Relaxed structures: NbV7B8

Biaxial strain was applied to NbV7B8 in the (001) plane. Positive strain is tensile. Indices refer to the conventional cell of the ordered crystal (C2). On the tetragonal axes of the simpler crystal in which Nb and V aren't told apart, (001) is of the type {110}. The atoms and the rest of the lattice relaxed, so that the only stress is the imposed one.

NbV7B8 (C2), +1% biaxial strain in the (001) plane, relaxed in r2SCAN:
{"group": "C2", "cell": {"a": 4.318, "b": 16.45, "c": 4.262, "beta": 90.12}, "sites": [["B", "2a", 0, 0.1549, 0], ["B", "2a", 0, 0.848, 0], ["B", "2b", 0, 0.3476, 0.5], ["B", "2b", 0, 0.6522, 0.5], ["B", "4c", 0.2462, 0.4083, 0.7534], ["B", "4c", 0.2487, 0.0929, 0.7509], ["Nb", "2b", 0, 0.7989, 0.5], ["V", "2a", 0, 0.3014, 0], ["V", "2a", 0, 0.6961, 0], ["V", "2b", 0, 0.1963, 0.5], ["V", "4c", 0.2497, 0.0506, 0.2498], ["V", "4c", 0.2499, 0.4505, 0.2501]]}

NbV7B8 (C2), +1% biaxial strain in the (001) plane, relaxed in PBEsol:
{"group": "C2", "cell": {"a": 4.298, "b": 16.377, "c": 4.243, "beta": 90.11}, "sites": [["B", "2a", 0, 0.1551, 0], ["B", "2a", 0, 0.8478, 0], ["B", "2b", 0, 0.3474, 0.5], ["B", "2b", 0, 0.6523, 0.5], ["B", "4c", 0.2463, 0.4084, 0.7533], ["B", "4c", 0.2487, 0.0928, 0.7509], ["Nb", "2b", 0, 0.7988, 0.5], ["V", "2a", 0, 0.3014, 0], ["V", "2a", 0, 0.6961, 0], ["V", "2b", 0, 0.1964, 0.5], ["V", "4c", 0.2498, 0.0506, 0.2498], ["V", "4c", 0.25, 0.4505, 0.2502]]}

NbV7B8 (C2), +2% biaxial strain in the (001) plane, relaxed in r2SCAN:
{"group": "C2", "cell": {"a": 4.361, "b": 16.613, "c": 4.25, "beta": 90.13}, "sites": [["B", "2a", 0, 0.1545, 0], ["B", "2a", 0, 0.8487, 0], ["B", "2b", 0, 0.3477, 0.5], ["B", "2b", 0, 0.6521, 0.5], ["B", "4c", 0.2462, 0.4081, 0.7531], ["B", "4c", 0.2487, 0.0931, 0.7508], ["Nb", "2b", 0, 0.7988, 0.5], ["V", "2a", 0, 0.3015, 0], ["V", "2a", 0, 0.6958, 0], ["V", "2b", 0, 0.1963, 0.5], ["V", "4c", 0.2498, 0.0506, 0.2498], ["V", "4c", 0.2498, 0.4505, 0.2502]]}

NbV7B8 (C2), +2% biaxial strain in the (001) plane, relaxed in PBEsol:
{"group": "C2", "cell": {"a": 4.341, "b": 16.539, "c": 4.23, "beta": 90.11}, "sites": [["B", "2a", 0, 0.1547, 0], ["B", "2a", 0, 0.8485, 0], ["B", "2b", 0, 0.3475, 0.5], ["B", "2b", 0, 0.6521, 0.5], ["B", "4c", 0.2463, 0.4082, 0.753], ["B", "4c", 0.2487, 0.093, 0.7508], ["Nb", "2b", 0, 0.7988, 0.5], ["V", "2a", 0, 0.3015, 0], ["V", "2a", 0, 0.6959, 0], ["V", "2b", 0, 0.1963, 0.5], ["V", "4c", 0.2498, 0.0506, 0.2498], ["V", "4c", 0.2499, 0.4505, 0.2502]]}

NbV7B8 (C2), +3% biaxial strain in the (001) plane, relaxed in r2SCAN:
{"group": "C2", "cell": {"a": 4.404, "b": 16.776, "c": 4.237, "beta": 90.13}, "sites": [["B", "2a", 0, 0.1541, 0], ["B", "2a", 0, 0.8494, 0], ["B", "2b", 0, 0.348, 0.5], ["B", "2b", 0, 0.6519, 0.5], ["B", "4c", 0.2462, 0.4078, 0.7528], ["B", "4c", 0.2487, 0.0933, 0.7507], ["Nb", "2b", 0, 0.7988, 0.5], ["V", "2a", 0, 0.3016, 0], ["V", "2a", 0, 0.6955, 0], ["V", "2b", 0, 0.1962, 0.5], ["V", "4c", 0.2497, 0.4505, 0.2502], ["V", "4c", 0.2498, 0.0506, 0.2498]]}

NbV7B8 (C2), +3% biaxial strain in the (001) plane, relaxed in PBEsol:
{"group": "C2", "cell": {"a": 4.384, "b": 16.701, "c": 4.217, "beta": 90.11}, "sites": [["B", "2a", 0, 0.1543, 0], ["B", "2a", 0, 0.8492, 0], ["B", "2b", 0, 0.3478, 0.5], ["B", "2b", 0, 0.652, 0.5], ["B", "4c", 0.2462, 0.4079, 0.7527], ["B", "4c", 0.2487, 0.0932, 0.7507], ["Nb", "2b", 0, 0.7988, 0.5], ["V", "2a", 0, 0.3017, 0], ["V", "2a", 0, 0.6956, 0], ["V", "2b", 0, 0.1963, 0.5], ["V", "4c", 0.2498, 0.4504, 0.2503], ["V", "4c", 0.2498, 0.0507, 0.2498]]}

NbV7B8 (C2), +3% biaxial strain in the (001) plane, other dimensions held, relaxed in r2SCAN:
{"group": "C2", "cell": {"a": 4.404, "b": 16.776, "c": 4.275, "beta": 90.13}, "sites": [["B", "2a", 0, 0.1542, 0], ["B", "2a", 0, 0.849, 0], ["B", "2b", 0, 0.348, 0.5], ["B", "2b", 0, 0.652, 0.5], ["B", "4c", 0.2463, 0.4079, 0.7529], ["B", "4c", 0.2488, 0.0933, 0.7507], ["Nb", "2b", 0, 0.799, 0.5], ["V", "2a", 0, 0.3018, 0], ["V", "2a", 0, 0.6956, 0], ["V", "2b", 0, 0.1961, 0.5], ["V", "4c", 0.2497, 0.4503, 0.2501], ["V", "4c", 0.2498, 0.0507, 0.2498]]}

NbV7B8 (C2), +3% biaxial strain in the (001) plane, other dimensions held, relaxed in PBEsol:
{"group": "C2", "cell": {"a": 4.384, "b": 16.701, "c": 4.256, "beta": 90.12}, "sites": [["B", "2a", 0, 0.1544, 0], ["B", "2a", 0, 0.8488, 0], ["B", "2b", 0, 0.3477, 0.5], ["B", "2b", 0, 0.6521, 0.5], ["B", "4c", 0.2463, 0.408, 0.7528], ["B", "4c", 0.2488, 0.0932, 0.7507], ["Nb", "2b", 0, 0.799, 0.5], ["V", "2a", 0, 0.3018, 0], ["V", "2a", 0, 0.6956, 0], ["V", "2b", 0, 0.1961, 0.5], ["V", "4c", 0.2498, 0.0508, 0.2498], ["V", "4c", 0.2498, 0.4503, 0.2502]]}
